Relaxed structures from a DFT study of CH2CHCCH adsorbed on Si-terminated PtSi(011) (axes b < a < c)

They can include metastable forms and reference structures, such as a clean host or a free molecule. Learned potentials proposed many of the starting structures, and made any amorphous part.

A slab (C4H4Pt48Si48), relaxed in rev-vdW-DF2 with the first 48 atoms held:
104
Lattice="13.2958 0 0 -5.9615 11.8844 0 0 0 25" pbc="T T F"
Si 6.135 1.099 6
Si 12.101 1.52 6
Si 1.321 4.07 6
Si 7.286 4.491 6
Si -3.494 7.041 6
Si 2.472 7.462 6
Si 4.988 10.012 6
Si -2.342 10.433 6
Pt 3.877 0.831 6.859
Pt 8.06 2.352 6.859
Pt -0.938 3.802 6.859
Pt 3.245 5.323 6.859
Pt 7.544 6.773 6.859
Pt -1.569 8.294 6.859
Pt 2.729 9.744 6.859
Pt 6.912 11.265 6.859
Pt 10.164 0.376 7.21
Pt 1.167 1.826 7.21
Pt 5.35 3.347 7.21
Pt 9.648 4.797 7.21
Pt 0.535 6.318 7.21
Pt 4.834 7.768 7.21
Pt -4.279 9.289 7.21
Pt 0.019 10.739 7.21
Si 7.906 0.108 8.069
Si 10.422 2.658 8.069
Si 3.091 3.079 8.069
Si 5.607 5.629 8.069
Si -1.723 6.051 8.069
Si 0.793 8.601 8.069
Si 6.758 9.022 8.069
Si -4.021 11.572 8.069
Si 4.608 0.151 9.099
Si 7.124 2.701 9.099
Si -0.206 3.122 9.099
Si 2.31 5.672 9.099
Si 8.275 6.093 9.099
Si -2.505 8.643 9.099
Si 3.461 9.065 9.099
Si 5.977 11.615 9.099
Pt 0.567 0.984 9.958
Pt 4.866 2.433 9.958
Pt 9.049 3.955 9.958
Pt 0.051 5.405 9.958
Pt 4.234 6.926 9.958
Pt 8.533 8.376 9.958
Pt -0.58 9.897 9.958
Pt 3.719 11.347 9.958
Pt 6.952 0.47 10.267
Pt 11.172 1.969 10.259
Pt 2.136 3.447 10.262
Pt 6.359 4.937 10.263
Pt -2.678 6.413 10.26
Pt 1.546 7.911 10.265
Pt 5.797 9.39 10.264
Pt -3.258 10.873 10.267
Si 2.856 1.303 11.107
Si 8.944 1.635 11.118
Si -1.972 4.271 11.122
Si 4.127 4.611 11.124
Si 6.509 7.24 11.095
Si -0.688 7.581 11.123
Si 1.696 10.212 11.12
Si 7.792 10.564 11.076
Si -0.439 1.238 12.29
Si 5.533 1.643 12.285
Si 8.057 4.178 12.283
Si 0.713 4.622 12.288
Si 3.231 7.156 12.294
Si 9.202 7.578 12.297
Si -1.602 10.14 12.286
Si 4.38 10.545 12.283
Pt 10.544 0.969 13.048
Pt 1.543 2.428 13.04
Pt 5.729 3.945 13.04
Pt 0.902 6.93 13.046
Pt -3.946 9.888 13.046
Pt 0.387 11.334 13.037
Pt 10.023 5.398 13.052
Pt 5.215 8.351 13.062
Pt 3.577 0.431 13.197
Pt 7.837 1.886 13.197
Pt -1.243 3.401 13.207
Pt 3.016 4.863 13.204
Pt 7.235 6.357 13.173
Pt -1.799 7.853 13.207
Pt 2.434 9.336 13.2
Pt 6.694 10.822 13.162
Si 1.309 0.19 14.118
Si 7.467 8.647 14.113
Si 3.821 2.71 14.154
Si 9.776 3.122 14.168
Si -1.003 5.697 14.165
Si 4.959 6.103 14.15
Si 0.147 9.093 14.165
Si 2.665 11.622 14.168
C 1.089 0.232 16.029
C 7.568 8.683 15.986
H 0.02 0.325 16.267
H 1.634 1.093 16.442
C 8.303 9.683 16.401
C -4.291 10.796 16.455
H 6.918 8.067 16.617
H -3.216 10.749 16.656

A slab (C4H4Pt48Si48), relaxed in rev-vdW-DF2 with the first 48 atoms held:
104
Lattice="13.2958 0 0 -5.9615 11.8844 0 0 0 25" pbc="T T F"
Si 6.135 1.099 6
Si 12.101 1.52 6
Si 1.321 4.07 6
Si 7.286 4.491 6
Si -3.494 7.041 6
Si 2.472 7.462 6
Si 4.988 10.012 6
Si -2.342 10.433 6
Pt 3.877 0.831 6.859
Pt 8.06 2.352 6.859
Pt -0.938 3.802 6.859
Pt 3.245 5.323 6.859
Pt 7.544 6.773 6.859
Pt -1.569 8.294 6.859
Pt 2.729 9.744 6.859
Pt 6.912 11.265 6.859
Pt 10.164 0.376 7.21
Pt 1.167 1.826 7.21
Pt 5.35 3.347 7.21
Pt 9.648 4.797 7.21
Pt 0.535 6.318 7.21
Pt 4.834 7.768 7.21
Pt -4.279 9.289 7.21
Pt 0.019 10.739 7.21
Si 7.906 0.108 8.069
Si 10.422 2.658 8.069
Si 3.091 3.079 8.069
Si 5.607 5.629 8.069
Si -1.723 6.051 8.069
Si 0.793 8.601 8.069
Si 6.758 9.022 8.069
Si -4.021 11.572 8.069
Si 4.608 0.151 9.099
Si 7.124 2.701 9.099
Si -0.206 3.122 9.099
Si 2.31 5.672 9.099
Si 8.275 6.093 9.099
Si -2.505 8.643 9.099
Si 3.461 9.065 9.099
Si 5.977 11.615 9.099
Pt 0.567 0.984 9.958
Pt 4.866 2.433 9.958
Pt 9.049 3.955 9.958
Pt 0.051 5.405 9.958
Pt 4.234 6.926 9.958
Pt 8.533 8.376 9.958
Pt -0.58 9.897 9.958
Pt 3.719 11.347 9.958
Pt 6.953 0.47 10.266
Pt 11.172 1.969 10.259
Pt 2.135 3.447 10.265
Pt 6.36 4.938 10.264
Pt -2.678 6.414 10.261
Pt 1.546 7.911 10.265
Pt 5.795 9.389 10.263
Pt -3.26 10.874 10.269
Si 2.856 1.305 11.105
Si 8.944 1.635 11.118
Si -1.971 4.271 11.121
Si 4.128 4.612 11.122
Si 6.506 7.243 11.097
Si -0.688 7.581 11.125
Si 1.697 10.211 11.121
Si 7.789 10.564 11.073
Si -0.44 1.23 12.29
Si 5.536 1.643 12.282
Si 8.059 4.176 12.281
Si 0.714 4.62 12.288
Si 3.235 7.158 12.295
Si 9.2 7.576 12.299
Si -1.605 10.138 12.286
Si 4.383 10.543 12.284
Pt 10.54 0.97 13.043
Pt 1.542 2.423 13.047
Pt 5.729 3.942 13.04
Pt 0.904 6.93 13.042
Pt 0.388 11.333 13.035
Pt 10.025 5.397 13.055
Pt 5.218 8.352 13.077
Pt -3.947 9.884 13.065
Pt 3.582 0.432 13.19
Pt 7.837 1.887 13.198
Pt -1.24 3.4 13.204
Pt 3.016 4.86 13.202
Pt 7.236 6.351 13.167
Pt -1.802 7.854 13.211
Pt 2.437 9.337 13.203
Pt 6.696 10.818 13.155
Si 1.309 0.191 14.116
Si 4.958 6.099 14.147
Si 7.464 8.643 14.125
Si 3.821 2.708 14.156
Si 9.778 3.121 14.168
Si -1.001 5.696 14.164
Si 0.148 9.092 14.16
Si 2.666 11.623 14.169
C 1.144 0.167 15.982
C 7.618 8.604 16.041
H 8.679 8.512 16.313
C 7.028 9.936 16.423
C 7.734 11.049 16.374
H 7.056 7.755 16.452
H 1.762 0.79 16.636
H 5.947 9.987 16.591

A slab (C4H4Pt48Si48), relaxed in rev-vdW-DF2 with the first 48 atoms held:
104
Lattice="13.2958 0 0 -5.9615 11.8844 0 0 0 25" pbc="T T F"
Si 6.135 1.099 6
Si 12.101 1.52 6
Si 1.321 4.07 6
Si 7.286 4.491 6
Si -3.494 7.041 6
Si 2.472 7.462 6
Si 4.988 10.012 6
Si -2.342 10.433 6
Pt 3.877 0.831 6.859
Pt 8.06 2.352 6.859
Pt -0.938 3.802 6.859
Pt 3.245 5.323 6.859
Pt 7.544 6.773 6.859
Pt -1.569 8.294 6.859
Pt 2.729 9.744 6.859
Pt 6.912 11.265 6.859
Pt 10.164 0.376 7.21
Pt 1.167 1.826 7.21
Pt 5.35 3.347 7.21
Pt 9.648 4.797 7.21
Pt 0.535 6.318 7.21
Pt 4.834 7.768 7.21
Pt -4.279 9.289 7.21
Pt 0.019 10.739 7.21
Si 7.906 0.108 8.069
Si 10.422 2.658 8.069
Si 3.091 3.079 8.069
Si 5.607 5.629 8.069
Si -1.723 6.051 8.069
Si 0.793 8.601 8.069
Si 6.758 9.022 8.069
Si -4.021 11.572 8.069
Si 4.608 0.151 9.099
Si 7.124 2.701 9.099
Si -0.206 3.122 9.099
Si 2.31 5.672 9.099
Si 8.275 6.093 9.099
Si -2.505 8.643 9.099
Si 3.461 9.065 9.099
Si 5.977 11.615 9.099
Pt 0.567 0.984 9.958
Pt 4.866 2.433 9.958
Pt 9.049 3.955 9.958
Pt 0.051 5.405 9.958
Pt 4.234 6.926 9.958
Pt 8.533 8.376 9.958
Pt -0.58 9.897 9.958
Pt 3.719 11.347 9.958
Pt 6.943 0.505 10.23
Pt 1.529 7.886 10.246
Pt 11.171 1.957 10.297
Pt 2.138 3.447 10.267
Pt 6.36 4.937 10.266
Pt -2.672 6.419 10.275
Pt 5.814 9.383 10.259
Pt -3.272 10.876 10.262
Si 1.719 10.215 10.982
Si 2.833 1.3 11.117
Si 8.944 1.645 11.133
Si -1.971 4.272 11.133
Si 4.131 4.602 11.127
Si 6.525 7.237 11.113
Si 7.794 10.553 11.133
Si -0.697 7.576 11.16
Si -0.485 1.22 12.312
Si 5.523 1.662 12.27
Si 8.072 4.2 12.291
Si 0.697 4.613 12.302
Si 3.242 7.103 12.268
Si 9.229 7.597 12.305
Si -1.627 10.133 12.293
Si 4.406 10.555 12.281
Pt 0.389 11.327 12.856
Pt 1.524 2.425 13.034
Pt 5.218 8.351 13.017
Pt 2.454 9.292 13.003
Pt 5.737 3.945 13.051
Pt 10.046 5.432 13.067
Pt 0.882 6.916 13.092
Pt -3.918 9.896 13.077
Pt 3.567 0.435 13.196
Pt 10.475 0.904 13.201
Pt 7.848 1.912 13.221
Pt -1.273 3.37 13.22
Pt 3.016 4.855 13.211
Pt 7.258 6.36 13.193
Pt 6.684 10.814 13.22
Pt -1.745 7.904 13.311
Si 0.279 9.2 14.125
Si 2.483 11.548 14.117
Si 1.285 0.19 14.173
Si 3.814 2.713 14.169
Si 9.754 3.161 14.188
Si -0.994 5.674 14.172
Si 4.972 6.101 14.159
Si 7.46 8.643 14.17
C 0.961 9.837 15.829
C 2.002 10.74 15.76
H -1.216 8.254 16.395
H 2.515 11.001 16.696
C 0.504 9.304 17.097
C -0.588 8.532 17.247
H 1.093 9.574 17.982
H -0.895 8.166 18.226

A slab (C4H4Pt48Si48), relaxed in rev-vdW-DF2 with the first 48 atoms held:
104
Lattice="13.2958 0 0 -5.9615 11.8844 0 0 0 25" pbc="T T F"
Si 6.135 1.099 6
Si 12.101 1.52 6
Si 1.321 4.07 6
Si 7.286 4.491 6
Si -3.494 7.041 6
Si 2.472 7.462 6
Si 4.988 10.012 6
Si -2.342 10.433 6
Pt 3.877 0.831 6.859
Pt 8.06 2.352 6.859
Pt -0.938 3.802 6.859
Pt 3.245 5.323 6.859
Pt 7.544 6.773 6.859
Pt -1.569 8.294 6.859
Pt 2.729 9.744 6.859
Pt 6.912 11.265 6.859
Pt 10.164 0.376 7.21
Pt 1.167 1.826 7.21
Pt 5.35 3.347 7.21
Pt 9.648 4.797 7.21
Pt 0.535 6.318 7.21
Pt 4.834 7.768 7.21
Pt -4.279 9.289 7.21
Pt 0.019 10.739 7.21
Si 7.906 0.108 8.069
Si 10.422 2.658 8.069
Si 3.091 3.079 8.069
Si 5.607 5.629 8.069
Si -1.723 6.051 8.069
Si 0.793 8.601 8.069
Si 6.758 9.022 8.069
Si -4.021 11.572 8.069
Si 4.608 0.151 9.099
Si 7.124 2.701 9.099
Si -0.206 3.122 9.099
Si 2.31 5.672 9.099
Si 8.275 6.093 9.099
Si -2.505 8.643 9.099
Si 3.461 9.065 9.099
Si 5.977 11.615 9.099
Pt 0.567 0.984 9.958
Pt 4.866 2.433 9.958
Pt 9.049 3.955 9.958
Pt 0.051 5.405 9.958
Pt 4.234 6.926 9.958
Pt 8.533 8.376 9.958
Pt -0.58 9.897 9.958
Pt 3.719 11.347 9.958
Pt 11.175 1.986 10.225
Pt 5.802 9.37 10.243
Pt 6.938 0.472 10.284
Pt 2.145 3.433 10.274
Pt 6.364 4.933 10.258
Pt -2.682 6.421 10.26
Pt 1.544 7.92 10.276
Pt -3.246 10.882 10.288
Si 2.871 1.296 11.146
Si 8.918 1.665 11.098
Si -1.971 4.281 11.114
Si 4.137 4.606 11.122
Si 6.521 7.231 11.109
Si -0.695 7.592 11.125
Si 1.669 10.219 11.144
Si 7.808 10.541 11.073
Si 4.37 10.536 12.24
Si -0.416 1.23 12.253
Si 5.556 1.605 12.319
Si 8.064 4.174 12.302
Si 0.721 4.62 12.284
Si 3.221 7.15 12.28
Si 9.202 7.612 12.296
Si -1.578 10.175 12.328
Pt 10.557 1.011 12.89
Pt 5.739 3.929 13.037
Pt 10.032 5.414 13.04
Pt 0.909 6.936 13.036
Pt 5.198 8.337 13.012
Pt 1.53 2.416 13.075
Pt -3.929 9.916 13.132
Pt 6.665 10.773 13.101
Pt 7.873 1.882 13.241
Pt -1.23 3.412 13.191
Pt 3.014 4.851 13.196
Pt 7.247 6.352 13.185
Pt -1.798 7.872 13.209
Pt 2.453 9.351 13.225
Pt 0.427 11.316 13.16
Pt 3.571 0.455 13.277
Si 1.218 0.184 14.147
Si 7.49 8.626 14.139
Si 2.858 11.648 14.147
Si 3.83 2.729 14.165
Si 9.803 3.131 14.15
Si -1.001 5.707 14.161
Si 4.965 6.089 14.157
Si 0.161 9.073 14.178
C 0.275 0.258 15.796
C 6.382 11.654 15.824
C 5.197 11.054 15.916
C 3.8 11.621 15.871
H 5.244 9.969 16.086
H 9.757 0.801 16.157
H 3.174 11.066 16.588
H 0.738 0.649 16.711

A slab (C4H4Pt48Si48), relaxed in rev-vdW-DF2 with the first 48 atoms held:
104
Lattice="13.2958 0 0 -5.9615 11.8844 0 0 0 25" pbc="T T F"
Si 6.135 1.099 6
Si 12.101 1.52 6
Si 1.321 4.07 6
Si 7.286 4.491 6
Si -3.494 7.041 6
Si 2.472 7.462 6
Si 4.988 10.012 6
Si -2.342 10.433 6
Pt 3.877 0.831 6.859
Pt 8.06 2.352 6.859
Pt -0.938 3.802 6.859
Pt 3.245 5.323 6.859
Pt 7.544 6.773 6.859
Pt -1.569 8.294 6.859
Pt 2.729 9.744 6.859
Pt 6.912 11.265 6.859
Pt 10.164 0.376 7.21
Pt 1.167 1.826 7.21
Pt 5.35 3.347 7.21
Pt 9.648 4.797 7.21
Pt 0.535 6.318 7.21
Pt 4.834 7.768 7.21
Pt -4.279 9.289 7.21
Pt 0.019 10.739 7.21
Si 7.906 0.108 8.069
Si 10.422 2.658 8.069
Si 3.091 3.079 8.069
Si 5.607 5.629 8.069
Si -1.723 6.051 8.069
Si 0.793 8.601 8.069
Si 6.758 9.022 8.069
Si -4.021 11.572 8.069
Si 4.608 0.151 9.099
Si 7.124 2.701 9.099
Si -0.206 3.122 9.099
Si 2.31 5.672 9.099
Si 8.275 6.093 9.099
Si -2.505 8.643 9.099
Si 3.461 9.065 9.099
Si 5.977 11.615 9.099
Pt 0.567 0.984 9.958
Pt 4.866 2.433 9.958
Pt 9.049 3.955 9.958
Pt 0.051 5.405 9.958
Pt 4.234 6.926 9.958
Pt 8.533 8.376 9.958
Pt -0.58 9.897 9.958
Pt 3.719 11.347 9.958
Pt 6.341 4.915 10.245
Pt 5.794 9.419 10.232
Pt 6.953 0.475 10.268
Pt 11.175 1.966 10.265
Pt 2.141 3.447 10.273
Pt -2.666 6.411 10.26
Pt 1.543 7.904 10.261
Pt -3.272 10.871 10.294
Si 6.53 7.246 10.98
Si 2.844 1.3 11.132
Si 8.947 1.63 11.127
Si -1.955 4.265 11.113
Si -0.686 7.582 11.133
Si 1.686 10.213 11.117
Si 7.795 10.56 11.133
Si 4.113 4.607 11.162
Si -0.41 1.229 12.291
Si 5.512 1.638 12.302
Si 8.062 4.128 12.266
Si 0.752 4.628 12.308
Si 3.191 7.164 12.292
Si 9.224 7.583 12.282
Si -1.627 10.133 12.309
Si 4.378 10.577 12.272
Pt 5.207 8.361 12.867
Pt 10.034 5.38 13.019
Pt 7.271 6.319 12.994
Pt 0.379 11.337 13.035
Pt 10.554 0.975 13.052
Pt 1.566 2.464 13.062
Pt 5.699 3.941 13.077
Pt 0.901 6.925 13.077
Pt 3.541 0.399 13.221
Pt 7.833 1.882 13.212
Pt -1.222 3.39 13.193
Pt -1.794 7.842 13.222
Pt 2.422 9.349 13.195
Pt -3.962 9.823 13.181
Pt 6.703 10.826 13.225
Pt 3.079 4.937 13.324
Si 5.095 6.229 14.126
Si 7.304 8.576 14.108
Si 1.273 0.194 14.188
Si 3.82 2.706 14.169
Si 9.788 3.13 14.162
Si -1.019 5.672 14.171
Si 0.14 9.104 14.176
Si 2.67 11.627 14.17
C 5.824 6.822 15.773
C 6.862 7.731 15.796
H -4.211 9.31 16.21
H 5.528 6.366 16.728
C 7.585 8.024 17.019
C 8.668 8.819 17.094
H 7.215 7.537 17.93
H -4.116 8.991 18.041
